Relaxed structures: Zn0.375Cd0.625Se/Zn0.1875Mg0.8125S0.1875Se0.8125 on InP(001)

Each layer is strained to the substrate's lattice, and an alloy is one quasirandom cell.

A superlattice of the two layers (Cd15Mg19S4Se44Zn14), relaxed in r2SCAN:
96
Lattice="8.3226 0 0 0 8.3226 0 0 0 35.2597" pbc="T T T"
Zn 8.301 0.099 0.743
Cd 4.171 0.024 0.829
Cd 4.178 4.139 0.777
Cd 8.314 4.085 0.761
Se 1.941 0.121 2.242
Se 6.376 0.131 2.269
Se 2.08 4.048 2.369
Se 6.25 4.046 2.394
Zn 2.047 2.044 3.791
Zn 6.283 2.048 3.81
Cd 2.028 6.288 3.754
Cd 6.306 6.29 3.767
Se 4.161 1.955 5.109
Se 0.009 2.078 5.235
Se 4.163 6.347 5.277
Se 0.01 6.235 5.423
Zn 0.013 0.036 6.664
Zn 4.169 0.031 6.653
Zn 0.011 4.114 6.677
Cd 4.166 4.106 6.667
Se 2.091 0.015 8.001
Se 6.25 0.016 7.996
Se 1.969 4.16 8.137
Se 6.368 4.16 8.133
Cd 2.036 2.038 9.681
Cd 6.297 2.038 9.679
Cd 2.038 6.3 9.693
Cd 6.297 6.3 9.691
Se 4.166 2.089 11.201
Se 0.005 1.953 11.348
Se 4.167 6.234 11.256
Se 0.006 6.377 11.401
Cd 4.163 0.03 12.828
Cd 0.005 4.14 12.817
Zn 0.01 0.036 12.872
Cd 4.16 4.129 12.854
Se 1.988 0.113 14.331
Se 6.345 0.109 14.319
Se 6.257 4.058 14.443
Se 2.068 4.051 14.452
Zn 6.273 2.045 15.844
Cd 6.266 6.287 15.849
Zn 2.048 2.044 15.87
Cd 2.057 6.283 15.851
Se 4.171 2.051 17.188
Se 8.308 2.007 17.281
Se 4.162 6.24 17.415
Se 8.322 6.304 17.476
Mg 4.158 0.043 18.784
Zn 8.305 0.036 18.8
Mg 4.174 4.091 18.775
Mg 8.312 4.117 18.778
Se 2.014 0.046 20.196
Se 2.07 4.111 20.236
Se 6.292 8.306 20.227
Se 6.255 4.175 20.285
Mg 2.062 6.249 21.629
Zn 6.266 6.264 21.625
Mg 6.323 2.057 21.735
Mg 1.989 2.068 21.758
Se 4.226 6.227 23.036
Se 4.167 2.094 23.094
Se 8.26 6.284 23.088
S 8.305 2.033 23.171
Zn 8.296 0.037 24.452
Mg 8.246 4.111 24.507
Mg 4.174 8.317 24.504
Mg 4.235 4.162 24.579
Se 2.002 0.014 25.875
Se 6.311 0.019 25.909
Se 2.048 4.137 25.939
S 6.271 4.133 25.963
Mg 6.274 6.191 27.299
Mg 1.996 2.054 27.437
Mg 6.323 2.118 27.383
Mg 2.05 6.256 27.352
Se 4.181 2.097 28.796
Se 4.177 6.226 28.767
Se 8.306 6.278 28.833
S 8.299 2.031 28.858
Zn 8.295 0.037 30.17
Mg 8.314 4.108 30.21
Mg 4.184 8.313 30.234
Mg 4.175 4.171 30.299
Se 1.999 0.01 31.582
Se 2.043 4.15 31.71
Se 6.324 8.278 31.66
Se 6.288 4.207 31.765
Mg 1.975 2.037 33.135
Mg 2.026 6.282 33.107
Zn 6.304 6.276 33.118
Mg 6.343 2.045 33.153
Se 4.156 2.061 34.435
Se 4.222 6.262 34.461
S 0.001 1.967 34.581
Se 8.268 6.353 34.623
